Relaxed crystal structures

RbAu3Tl5 (P6/mmm), relaxed in r2SCAN:
{"group": "P6/mmm", "cell": {"a": 5.819, "c": 8.994}, "sites": [["Rb", "1a", 0, 0, 0], ["Au", "3g", 0.5, 0, 0.5], ["Tl", "1b", 0, 0, 0.5], ["Tl", "4h", "1/3", "2/3", 0.2127]]}

Rb3Au3PbSb (R3m), relaxed in PBE:
{"group": "R3m", "cell": {"a": 6.791, "c": 22.018}, "sites": [["Rb", "3a", 0, 0, 0.5], ["Rb", "3a", 0, 0, 0.0802], ["Rb", "3a", 0, 0, 0.918], ["Au", "9b", 0.479, 0.521, 0.0114], ["Pb", "3a", 0, 0, 0.2426], ["Sb", "3a", 0, 0, 0.7465]]}

Rb4Au3Sb2 (P-3m1), relaxed in r2SCAN:
{"group": "P-3m1", "cell": {"a": 6.614, "c": 8.942}, "sites": [["Rb", "2c", 0, 0, 0.1992], ["Rb", "2d", "1/3", "2/3", 0.6495], ["Au", "3e", 0.5, 0, 0], ["Sb", "2d", "1/3", "2/3", 0.2125]]}

Rb2Au3 (R-3m), relaxed in r2SCAN:
{"group": "R-3m", "cell": {"a": 5.569, "c": 16.513}, "sites": [["Rb", "6c", 0, 0, 0.1241], ["Au", "9e", 0.5, 0, 0]]}

K2Au3 (R-3m), relaxed in r2SCAN:
{"group": "R-3m", "cell": {"a": 5.528, "c": 15.363}, "sites": [["K", "6c", 0, 0, 0.1256], ["Au", "9e", 0.5, 0, 0]]}

K2Au3Tl (R-3m), relaxed in PBE:
{"group": "R-3m", "cell": {"a": 6.166, "c": 14.528}, "sites": [["K", "6c", 0, 0, 0.1217], ["Au", "9e", 0.5, 0, 0], ["Tl", "3b", 0, 0, 0.5]]}

Na2Au3In (R-3m), relaxed in PBE:
{"group": "R-3m", "cell": {"a": 5.791, "c": 13.633}, "sites": [["Na", "6c", 0, 0, 0.122], ["Au", "9e", 0.5, 0, 0], ["In", "3b", 0, 0, 0.5]]}

Na2Au3Tl (R-3m), relaxed in PBE:
{"group": "R-3m", "cell": {"a": 5.752, "c": 14.356}, "sites": [["Na", "6c", 0, 0, 0.1177], ["Au", "9e", 0.5, 0, 0], ["Tl", "3b", 0, 0, 0.5]]}

Na2Au3In (R-3m), relaxed in r2SCAN:
{"group": "R-3m", "cell": {"a": 5.726, "c": 13.436}, "sites": [["Na", "6c", 0, 0, 0.1222], ["Au", "9e", 0.5, 0, 0], ["In", "3b", 0, 0, 0.5]]}

AuTl (P6/mmm), relaxed in r2SCAN:
{"group": "P6/mmm", "cell": {"a": 5.731, "c": 5.541}, "sites": [["Au", "3f", 0.5, 0, 0], ["Tl", "1a", 0, 0, 0], ["Tl", "2d", "1/3", "2/3", 0.5]]}

Na4Au3 (P6/mmm), relaxed in r2SCAN:
{"group": "P6/mmm", "cell": {"a": 5.618, "c": 5.56}, "sites": [["Au", "3f", 0.5, 0, 0], ["Na", "2e", 0, 0, 0.2326], ["Na", "2d", "1/3", "2/3", 0.5]]}

K2Na2Au3 (P6/mmm), relaxed in PBE:
{"group": "P6/mmm", "cell": {"a": 5.802, "c": 6.314}, "sites": [["Au", "3f", 0.5, 0, 0], ["Na", "2e", 0, 0, 0.2157], ["K", "2d", "1/3", "2/3", 0.5]]}

Na2Au3Pb (R-3m), relaxed in r2SCAN:
{"group": "R-3m", "cell": {"a": 5.707, "c": 14.319}, "sites": [["Na", "6c", 0, 0, 0.1199], ["Au", "9e", 0.5, 0, 0], ["Pb", "3b", 0, 0, 0.5]]}

KNaAu3In (R3m), relaxed in r2SCAN:
{"group": "R3m", "cell": {"a": 5.947, "c": 13.456}, "sites": [["K", "3a", 0, 0, 0.124], ["Na", "3a", 0, 0, 0.8771], ["Au", "9b", 0.4998, 0.5002, 0.0058], ["In", "3a", 0, 0, 0.5082]]}

Na2Au3In (Pmna), relaxed in r2SCAN:
{"group": "Pmna", "cell": {"a": 5.758, "b": 5.554, "c": 7.963}, "sites": [["In", "2a", 0, 0, 0], ["Au", "2d", 0, 0.5, 0], ["Au", "4g", 0.25, 0.2341, 0.25], ["Na", "4h", 0, 0.2723, 0.6229]]}

Na2Au3In (P63/mmc), relaxed in r2SCAN:
{"group": "P6_3/mmc", "cell": {"a": 5.735, "c": 8.917}, "sites": [["In", "2a", 0, 0, 0], ["Au", "6h", 0.827, 0.654, 0.25], ["Na", "4f", "1/3", "2/3", 0.0691]]}
